Relaxed structures: amorphous In51Sn35Mg14 oxide

A learned potential made each cell by melting and quenching, and DFT then relaxed it at 0 K.

A cell of the glass, with its volume free (In20Mg5O63Sn14), relaxed in r2SCAN+rVV10:
102
Lattice="10.9354 0 0 0 10.9354 0 0 0 10.9354" pbc="T T T"
O 5.759 8.436 0.012
Mg 1.794 0.113 0.14
O 5.891 5.651 0.211
Mg 4.046 1.792 0.252
O 6.295 0.003 0.358
O 1.46 4.945 0.465
O 3.28 7.587 0.528
Sn 7.778 5.254 0.633
O 3.693 10.603 0.59
In 10.257 3.041 1.046
O 0.519 8.088 0.958
O 8.636 9.628 1.206
O 8.418 1.988 1.257
O 5.722 2.482 1.257
O 8.697 6.871 1.264
O 2.625 2.499 1.534
In 10.776 6.23 1.497
Sn 5.063 7.084 1.48
Sn 10.206 10.799 1.784
O 1.36 10.51 2.045
In 5.108 10.548 2.146
In 2.173 8.53 2.283
O 10.879 1.653 2.406
In 2.431 4.489 2.38
O 7.632 4.412 2.496
O 10.647 4.41 2.542
O 4.282 5.491 2.48
Sn 7.032 2.437 2.794
In 8.496 8.225 2.845
O 4.37 8.616 2.788
O 1.671 6.447 3.026
O 6.513 6.994 3.004
Sn 1.892 1.439 3.098
O 6.67 0.522 3.164
O 3.694 0.496 3.475
O 9.722 10.171 3.637
O 9.964 6.913 3.667
In 5.878 5.119 3.812
O 5.578 3.124 4.121
O 2.066 3.257 4.083
In 9.397 4.843 4.097
O 7.336 9.247 4.204
O 8.423 2.179 4.346
O 1.575 8.826 4.337
Sn 8.03 0.146 4.625
Sn 0.816 6.969 4.815
O 1.298 0.769 4.899
In 5.866 8.032 4.873
In 3.11 10.375 5.139
O 7.705 4.749 5.227
O 0.056 5.108 5.544
O 5.164 6.15 5.612
In 0.122 10.078 5.564
O 4.802 9.405 5.933
In 4.81 2.773 5.995
In 1.316 3.402 6.039
O 6.702 1.004 6.108
Mg 7.789 2.75 6.212
O 9.132 10.622 6.218
O 7.478 7.549 6.301
O 10.634 7.95 6.318
O 3.296 4.117 6.523
O 2.097 6.784 6.468
O 4.001 1.002 6.614
O 1.943 9.952 6.789
Sn 7.053 5.711 6.904
O 6.294 3.734 7.199
Sn 5.625 10.698 7.247
Sn 3.762 5.978 7.267
Mg 10.741 6.227 7.432
In 8.758 8.824 7.417
O 1.129 2.017 7.601
O 9.129 2.617 7.605
Mg 1.708 8.368 7.815
O 8.805 5.639 7.926
In 2.511 0.485 8.152
O 10.539 9.967 8.182
O 0.41 4.584 8.267
O 5.586 6.053 8.252
O 6.903 9.584 8.26
In 10.013 0.967 8.61
O 3.405 7.576 8.659
O 4.392 10.509 8.773
Sn 9.475 4.051 8.957
O 0.587 7.225 9.001
O 3.287 4.812 9.135
In 1.647 3.358 9.381
In 5.44 4.288 9.365
O 8.172 0.594 9.598
O 5.275 2.261 9.622
O 8.779 8.336 9.556
O 2.005 9.642 9.632
O 2.491 1.593 9.945
O 10.577 2.591 9.975
O 7.553 3.792 10.016
In 2.155 6.397 10.085
In 10.762 8.904 10.055
Sn 3.954 9.092 10.091
Sn 7.469 9.629 10.332
Sn 6.988 1.813 10.671
O 10.755 10.934 10.798
O 9.663 4.893 10.881

A cell of the glass, with its volume free (In20Mg6O62Sn13), relaxed in r2SCAN+rVV10:
101
Lattice="11.0137 0 0 0 11.0137 0 0 0 11.0137" pbc="T T T"
O 8.335 7.296 0.082
O 6.097 8.813 0.088
Sn 9.305 10.865 0.065
Sn 4.869 7.282 0.469
O 3.493 10.837 0.523
O 2.191 2.797 0.585
O 7.999 4.15 0.662
In 9.749 3.079 0.763
In 5.736 10.816 0.776
In 5.779 3.891 1.157
O 9.804 9.196 1.163
O 5.226 1.85 1.397
O 3.296 7.962 1.415
O 7.71 10.776 1.37
O 3.796 5.031 1.623
O 9.968 1.211 1.714
In 7.748 8.309 1.75
O 0.235 6.953 1.822
O 1.239 10.309 1.848
O 0.025 4.035 2.109
Sn 2.069 4.012 2.106
O 5.949 7.125 2.265
In 3.158 9.89 2.425
O 5.189 9.951 2.737
In 0.205 8.775 2.906
In 0.691 0.992 2.988
O 6.563 4.078 3.029
In 3.332 6.671 3.066
O 2.324 2.33 3.2
In 8.659 0.286 3.275
O 8.446 6.524 3.315
In 10.464 5.682 3.377
O 7.956 9.251 3.585
O 1.877 5.344 3.676
Sn 6.606 5.943 3.814
O 2.44 8.401 3.911
O 10.484 10.524 3.947
O 8.938 2.25 4.35
O 4.686 5.916 4.419
Sn 6.127 9.677 4.449
O 2.738 10.929 4.395
In 6.86 2.572 4.497
O 10.66 7.545 4.534
O 6.978 0.467 4.576
O 4.816 2.604 4.851
Mg 8.601 7.899 4.912
Sn 2.954 1.814 5.04
O 10.814 4.486 5.077
O 0.751 1.514 5.207
O 6.503 7.78 5.187
O 6.95 4.526 5.516
Mg 1.493 5.21 5.631
Sn 2.812 9.286 5.684
Sn 10.23 2.766 5.848
In 4.673 4.444 5.82
O 4.746 9.951 5.928
Mg 10.749 10.714 5.895
O 2.71 3.68 6.088
O 8.912 6.551 6.338
O 9.24 9.343 6.321
O 3.464 7.616 6.615
O 1.047 9.384 6.592
In 10.618 7.73 6.68
Mg 5.481 7.634 6.944
O 9.67 1.003 7.008
O 3.544 1.248 6.966
Sn 7.8 5.197 7.246
O 5.379 5.608 7.338
O 1.009 6.301 7.346
O 9.383 3.869 7.375
In 8.074 10.555 7.546
O 6.566 1.011 7.563
O 0.632 2.829 7.558
Sn 2.544 2.663 7.997
O 6.258 9.229 7.982
Sn 4.93 10.819 7.984
In 2.468 7.694 8.449
O 3.265 9.762 8.525
In 0.191 4.749 8.583
O 7.388 6.688 8.635
O 2.66 4.455 8.792
In 10.242 1.789 8.875
O 7.226 4.082 8.875
In 4.686 5.052 9.207
Mg 6.747 2.143 9.298
O 2.551 1.321 9.437
Mg 7.289 8.425 9.531
O 8.615 9.835 9.469
O 9.962 5.975 9.669
O 3.982 6.974 9.685
O 5.367 0.644 9.846
O 1.062 8.408 9.817
O 0.009 0.226 10.067
O 5.012 3.207 10.096
O 10.823 3.358 10.069
In 1.893 10.36 10.138
O 8.549 1.588 10.194
Sn 7.966 5.515 10.22
O 5.935 5.656 10.906
Sn 3.774 1.815 10.963
In 10.534 7.543 10.967

A cell of the glass, with its volume free (In20Mg5O63Sn14), relaxed in r2SCAN+rVV10:
102
Lattice="10.963 0 0 0 10.963 0 0 0 10.963" pbc="T T T"
Sn 5.618 3.243 0.08
O 1.304 3.894 0.074
O 3.745 9.877 0.149
Sn 10.587 4.986 0.167
O 3.113 6.813 0.36
O 8.584 5.399 0.544
In 8.129 7.418 0.55
O 8.324 0.144 0.604
O 2.579 1.297 0.983
Sn 0.753 2.139 1.009
O 4.157 4.172 1.136
In 8.346 2.115 1.255
O 10.032 3.234 1.281
O 10.866 0.273 1.536
O 0.25 5.964 1.841
O 6.759 3.334 1.918
Mg 4.439 5.993 1.868
In 1.939 7.213 2.155
O 8.924 8.383 2.247
In 4.068 10.177 2.16
O 4.845 1.251 2.3
In 3.379 2.736 2.521
O 6.316 6.396 2.52
In 7.828 10.201 2.469
O 3.963 7.926 2.712
O 5.936 9.532 2.657
O 1.361 2.847 2.824
O 8.039 1.168 3.22
In 7.598 4.815 3.229
O 2.706 5.499 3.162
O 1.251 8.653 3.358
In 0.558 10.588 3.409
In 0.445 4.664 3.47
O 2.732 10.935 3.589
In 6.084 2 3.751
Sn 5.676 7.863 3.882
O 9.511 3.962 4.037
O 4.482 3.537 4.109
Sn 9.16 7.782 4.193
O 7.438 8.827 4.528
O 10.881 1.203 4.567
O 10.738 6.565 4.559
O 8.036 6.212 4.765
O 10.193 9.402 4.843
Mg 8.99 1.964 4.891
O 7.189 3.386 4.883
Sn 3.457 5.063 4.971
O 5.486 0.657 5.248
O 5.019 6.404 5.216
Sn 3.692 10.807 5.321
O 1.5 4.122 5.351
In 0.993 8.082 5.432
O 4.914 9.071 5.538
Sn 0.961 2.165 5.927
O 2.884 1.58 5.965
In 9.243 4.904 5.992
O 8.356 0.577 6.139
O 2.422 6.611 6.054
In 6.849 10.193 6.111
O 2.385 9.63 6.247
In 6.06 3.899 6.536
O 10.032 2.899 6.581
Mg 9.772 10.291 6.67
O 4.037 4.337 6.79
In 4.035 7.655 6.937
O 10.502 5.964 7.228
O 0.371 0.592 7.349
O 0.224 8.783 7.335
O 8.425 8.766 7.288
In 1.401 5.127 7.409
O 7.73 4.586 7.475
O 5.711 2.264 7.755
In 3.59 2.482 7.786
O 1.389 3.018 7.853
Sn 1.629 10.053 8.161
O 6.278 10.273 8.223
O 5.463 7.544 8.392
Sn 10.442 2.246 8.516
In 9.953 7.554 8.496
O 3.082 0.467 8.569
O 2.905 8.484 8.667
O 9.087 0.718 8.92
In 7.016 1.137 8.919
O 2.534 5.732 8.933
Sn 7.165 8.564 8.852
O 8.122 6.743 9.24
O 9.829 4.028 9.382
Sn 7.849 4.767 9.484
Mg 1.776 7.301 9.812
O 3.802 2.856 9.855
O 0.73 9.602 9.924
O 5.94 4.965 10.095
O 10.959 6.697 10.14
O 8.996 8.925 10.082
O 0.247 1.38 10.163
O 7.558 2.83 10.245
In 4.443 8.105 10.198
Sn 3.705 0.804 10.41
Mg 2.993 4.623 10.443
O 5.652 1.187 10.646
Sn 10.054 10.616 10.56
O 6.427 8.402 10.787

A cell of the glass, with its volume free (In20Mg6O64Sn14), relaxed in r2SCAN+rVV10:
104
Lattice="10.9591 0 0 0 10.9591 0 0 0 10.9591" pbc="T T T"
In 1.958 9.436 0.092
O 7.806 8.828 0.201
Sn 1.442 2.409 0.634
Sn 10.253 5.69 0.552
O 5.37 3.098 0.684
O 5.522 10.95 0.837
In 9.704 8.848 1.04
O 8.308 5.944 1.208
O 2.465 0.759 1.535
O 8.49 2.858 1.485
O 0.145 7.315 1.496
Mg 4.228 4.751 1.575
Mg 9.351 0.905 1.671
O 2.767 3.36 1.862
O 0.005 2.113 1.988
O 2.495 8.987 1.984
Mg 6.713 3.322 2.118
O 8.023 10.52 2.226
O 10.764 4.872 2.405
O 5.818 8.385 2.402
O 10.459 10.359 2.472
O 5.952 5.188 2.601
O 3.131 5.984 2.634
Sn 7.268 6.938 2.56
Sn 6.125 10.466 2.675
In 3.869 7.824 2.962
O 8.92 8.147 3.002
In 3.633 1.708 3.148
O 5.931 1.714 3.124
In 1.452 10.418 3.103
Sn 9.7 3.304 3.154
In 1.841 4.477 3.431
In 10.915 7.076 3.592
O 4.385 10.648 3.642
O 9.009 1.418 3.849
O 7.799 3.65 3.968
Sn 9.126 10.076 3.997
O 3.356 3.333 4.382
O 0.623 8.908 4.438
O 6.844 6.88 4.526
O 0.138 3.397 4.636
O 7.084 10.558 4.624
O 2.242 0.582 4.705
In 6.131 4.85 4.736
O 9.57 5.949 4.701
Sn 7.221 1.768 4.752
O 1.328 5.85 4.909
O 3.567 8.442 4.931
O 10.371 0.056 5.439
Sn 3.767 10.428 5.563
O 8.936 8.879 5.69
O 5.848 2.926 5.756
O 4.37 5.439 5.93
Sn 8.351 6.913 5.933
Mg 10.748 5.006 5.984
In 2.782 6.864 6.043
In 0.06 1.938 6.13
In 3.628 3.401 6.4
Sn 0.48 9.608 6.42
O 7.307 5.185 6.529
O 7.49 1.118 6.712
In 7.309 9.878 6.744
O 1.083 7.721 6.79
O 4.124 1.305 6.928
O 5.188 9.804 6.863
O 2.521 9.96 7.111
O 10.035 3.516 7.23
O 1.784 2.842 7.263
O 7.088 7.774 7.329
O 9.662 6.258 7.426
In 5.652 6.096 7.545
O 0.45 0.546 7.745
Sn 6.022 2.087 7.737
O 3.873 7.176 7.988
Mg 8.496 4.67 8.104
O 10.427 9.121 8.103
O 4.863 3.801 8.183
O 1.34 5.537 8.241
In 2.447 1.024 8.329
Sn 0.15 7.269 8.51
Sn 4.126 9.114 8.457
O 8.039 10.037 8.701
In 0.469 3.713 8.837
O 7.381 3.134 8.928
O 6.948 5.813 9.206
In 10.013 10.873 9.223
O 5.669 0.934 9.338
In 7.751 7.723 9.412
O 5.708 8.858 9.609
O 3.205 10.418 9.684
O 1.767 7.782 9.781
O 9.584 4.554 9.904
In 2.621 5.895 9.881
In 5.811 4.294 10.05
O 10.911 2.04 10.072
O 2.767 2.206 10.059
O 9.829 7.225 10.096
Sn 6.825 10.472 10.322
In 8.817 2.7 10.408
O 8.559 0.658 10.707
O 4.358 5.621 10.778
Mg 4.421 1.385 10.888
O 1.107 4.599 10.853
O 0.035 10.089 10.862

A cell of the glass, with its volume free (In20Mg5O63Sn14), relaxed in r2SCAN+rVV10:
102
Lattice="10.9116 0 0 0 10.9116 0 0 0 10.9116" pbc="T T T"
O 8.85 6.058 0.039
O 9.056 2.584 0.14
In 10.598 9.998 0.08
O 6.261 3.415 0.501
Sn 2.132 1.217 0.942
O 0.029 7.866 0.869
O 1.565 10.142 1.103
In 7.385 10.222 1.149
O 5.317 9.336 1.208
Sn 1.993 8.195 1.261
In 1.422 4.338 1.725
Mg 9.757 1.891 1.773
Mg 5.327 4.379 1.772
O 2.306 6.299 1.786
O 5.384 6.41 1.844
O 9.422 10.852 1.859
O 0.778 2.31 1.958
In 9.534 6.638 2.007
O 3.446 3.825 2.114
O 8.161 8.391 2.096
O 6.265 0.661 2.37
O 3.397 1.132 2.601
O 10.712 5.084 2.793
O 3.033 8.598 2.935
In 4.524 10.307 3.007
Sn 6.719 7.467 3.105
O 8.705 2.643 3.202
O 7.899 5.839 3.268
In 3.58 6.363 3.379
O 5.808 3.599 3.542
In 9.639 9.818 3.717
Sn 6.931 1.89 3.768
Sn 3.789 2.797 3.833
O 0.748 10.48 3.814
O 0.055 7.852 3.888
O 5.905 9.065 4.024
In 9.744 4.086 4.232
O 5.433 6.494 4.422
O 7.96 0.314 4.642
O 3.364 4.699 4.575
Sn 1.71 8.842 4.598
O 8.532 8.352 4.843
O 3.114 10.326 4.943
O 5.08 1.55 5.005
O 2.226 2.529 5.112
In 6.807 5.012 5.156
In 0.938 1.001 5.319
O 2.998 7.37 5.255
O 7.445 2.792 5.682
O 8.822 5.244 5.715
O 10.263 2.72 5.848
In 10.085 7.268 5.826
In 7.127 9.593 5.785
O 0.383 5.355 5.942
O 10.128 10.773 5.879
In 2.173 4.391 6.185
Sn 4.805 7.437 6.157
Sn 8.831 1.337 6.325
O 5.36 4.277 6.488
O 0.88 8.562 6.524
O 6.635 6.797 6.631
O 5.198 9.352 6.624
Sn 3.618 10.653 6.793
Sn 5.751 2.297 6.893
O 7.011 0.678 7.145
O 1.668 0.405 7.262
Sn 9.974 4.574 7.308
O 8.202 9.104 7.575
Mg 10.901 10.089 7.629
O 4.204 1.321 7.748
O 4.004 6.698 7.816
O 3.146 3.962 7.926
O 9.502 6.516 7.973
O 9.538 0.779 8.226
O 0.583 3.559 8.275
Sn 4.944 4.873 8.405
In 2.193 8.003 8.403
O 8.73 3.603 8.481
In 7.502 7.346 8.453
O 3.376 9.708 8.555
O 1.307 6.211 8.678
O 5.857 3.062 8.776
In 7.78 10.65 8.903
Mg 2.46 1.322 8.954
O 0.332 8.845 9.232
O 6.501 5.75 9.434
In 10.29 2.311 9.485
Sn 2.035 4.523 9.545
O 5.94 8.393 9.598
In 10.55 6.78 9.893
O 6.264 0.264 10.207
O 0.729 0.851 10.2
O 3.912 5.217 10.169
Sn 4.644 9.832 10.236
Mg 5.343 2.032 10.42
O 2.481 2.768 10.426
In 7.845 4.204 10.394
O 8.635 9.624 10.458
O 3.696 0.658 10.6
O 3.262 8.156 10.606
O 0.563 4.917 10.835
In 5.047 6.892 10.765

A cell of the glass, with its volume free (In20Mg6O62Sn13), relaxed in r2SCAN+rVV10:
101
Lattice="10.8854 0 0 0 10.8854 0 0 0 10.8854" pbc="T T T"
In 10.099 1.845 0.022
O 5.374 2.951 0.143
Mg 3.637 3.778 0.144
O 0.401 10.884 0.131
O 8.964 8.685 0.208
O 5.505 0.275 0.369
Sn 0.542 4.824 0.743
O 2.968 9.916 0.739
O 4.593 7.102 0.772
Sn 6.815 1.866 1.069
O 8.459 0.71 1.245
In 2.731 7.816 1.315
O 2.394 4.411 1.519
O 10.272 3.063 1.651
Mg 8.759 4.714 1.749
O 6.584 8.795 1.763
Sn 4.175 0.131 1.986
Mg 1.039 10.443 1.96
In 8.605 9.625 2.085
O 10.543 5.612 2.331
O 7.566 6.162 2.405
Sn 5.646 6.844 2.416
O 1.186 8.56 2.399
O 7.617 3.129 2.548
O 2.388 0.868 2.62
O 5.037 4.793 2.604
O 5.601 1.473 2.672
O 10.3 10.835 3.044
In 9.3 1.81 3.227
O 3.575 6.873 3.247
Sn 3.026 4.699 3.445
O 4.335 9.668 3.354
O 9.211 8.199 3.471
In 0.204 7.223 3.556
Sn 5.896 3.345 3.758
O 7.833 10.674 3.904
O 3.889 2.895 3.977
O 1.402 3.398 4.062
O 6.091 7.608 4.237
Sn 2.301 1.664 4.446
Sn 7.947 6.762 4.353
In 6.067 9.745 4.389
O 1.611 5.979 4.585
O 7.106 4.908 4.741
O 9.819 6.079 4.944
In 9.588 9.87 4.9
O 9.403 2.905 5.087
O 0.617 0.78 5.336
In 0.111 4.396 5.291
O 4.029 5.12 5.253
Sn 3.269 7 5.403
O 6.361 2.474 5.52
O 0.221 8.603 5.714
O 3.321 0.611 5.75
O 8.161 8.132 5.893
O 3.04 8.823 6.084
Sn 7.71 3.922 6.359
In 1.546 10.158 6.54
O 5.847 10.181 6.461
O 9.066 10.749 6.711
In 4.954 1.373 6.774
In 10.188 1.617 6.901
In 9.874 7.179 6.859
O 4.773 6.967 6.951
O 0.455 3.476 7.204
O 3.453 3.065 7.289
Sn 4.184 4.968 7.291
O 8.83 5.359 7.283
O 2.344 6.032 7.293
O 6.133 4.521 7.521
In 7.548 9.41 7.496
In 4.441 8.99 7.68
O 8.637 2.874 7.761
O 1.34 0.853 8.01
O 6.025 1.901 8.472
Sn 1.89 2.713 8.489
O 9.052 8.27 8.476
Mg 10.038 4.403 8.595
O 10.795 6.309 8.592
O 3.932 10.809 8.58
O 1.008 9.112 8.663
Mg 7.903 1.44 8.823
Sn 1.673 7.117 8.907
O 9.863 1.06 9.036
O 6.108 8.439 8.957
O 3.395 8 9.335
O 7.72 10.503 9.329
O 4.138 4.895 9.39
In 6.5 3.903 9.476
In 9.931 9.897 9.561
In 5.102 6.745 9.678
Mg 4.725 1.317 9.759
In 2.17 10.647 9.774
O 0.618 3.554 9.903
In 8.797 6.847 10.008
O 2.924 2.064 10.108
O 6.939 5.861 10.152
O 7.957 2.67 10.453
O 9.555 5.08 10.734
In 6.653 9.43 10.703
O 1.526 6.541 10.876
